Relaxed structures: R-3m NaHoS2(0001) on P-3m1 SnSe2(0001)

2 cells of NaHoS2(0001) on 2 of SnSe2(0001), with [11-20] along [11-20]; the film is strained by −2.5% and −2.5% in the plane and +2.0% along its normal. The learned potential PET-MAD placed the film on the substrate, for up to three pairs of terminations. DFT then relaxed up to 6 Å on each side of the interface, with the rest of the substrate held and the rest of the film rigid, and the same atoms of each slab alone.

The interface (6 Ho, 6 Na, 12 S, 16 Se and 8 Sn atoms), relaxed in r2SCAN+rVV10:
48
Lattice="3.8345 0 0 0 6.6416 0 0 0 57.6" pbc="T T F"
Se 1.925 1.112 7.106
Se 0.008 4.433 7.106
Sn 0.008 0.003 8.674
Sn 1.925 3.324 8.674
Se 0.005 2.217 10.247
Se 1.922 5.537 10.247
Se 1.917 1.107 13.28
Se 0 4.428 13.28
Sn 0 0 14.855
Sn 1.917 3.321 14.855
Se 0 2.214 16.431
Se 1.917 5.535 16.431
Se 1.917 1.107 19.5
Se 0 4.428 19.5
Sn 0 0 21.076
Sn 1.917 3.321 21.076
Se 0 2.214 22.651
Se 1.917 5.535 22.651
Se 1.916 1.098 25.694
Se 3.833 4.439 25.677
Sn 1.916 3.326 27.224
Sn 3.833 6.636 27.274
Se 3.833 2.212 28.845
Se 1.916 5.532 28.853
Na 1.913 1.159 31.062
S 3.83 0.032 32.605
S 1.913 3.356 32.628
Ho 1.913 5.552 34.124
Ho 3.83 2.264 34.15
S 1.913 1.129 35.701
S 3.83 4.475 35.703
Na 3.83 0.038 37.495
Na 1.913 3.359 37.495
S 3.83 2.251 39.288
S 1.913 5.571 39.288
Ho 1.913 1.145 40.835
Ho 3.831 4.466 40.835
S 3.83 0.038 42.382
S 1.913 3.359 42.382
Na 3.83 2.252 44.174
Na 1.913 5.573 44.174
S 1.912 1.161 45.971
S 3.829 4.449 45.963
Ho 3.829 0.019 47.512
Ho 1.912 3.375 47.545
S 3.829 2.259 49.117
S 1.913 5.567 49.071
Na 1.913 1.117 50.506

The strained slab of R-3m NaHoS2(0001) alone (6 Ho, 6 Na and 12 S atoms), relaxed in r2SCAN+rVV10:
24
Lattice="3.8345 0 0 0 6.6416 0 0 0 33.6" pbc="T T F"
Na 1.914 1.167 7.155
S 3.831 0.024 8.544
S 1.914 3.363 8.585
Ho 3.831 2.266 10.126
Ho 1.914 5.547 10.099
S 1.914 1.126 11.654
S 3.831 4.476 11.658
Na 3.831 0.033 13.458
Na 1.914 3.353 13.458
S 3.831 2.245 15.251
S 1.914 5.566 15.251
Ho 1.915 1.14 16.798
Ho 3.832 4.46 16.798
S 3.831 0.033 18.345
S 1.914 3.354 18.345
Na 3.831 2.246 20.137
Na 1.914 5.567 20.137
S 1.913 1.156 21.934
S 3.83 4.444 21.926
Ho 3.83 0.014 23.475
Ho 1.913 3.37 23.509
S 1.914 5.562 25.034
S 3.83 2.254 25.08
Na 1.914 1.112 26.469
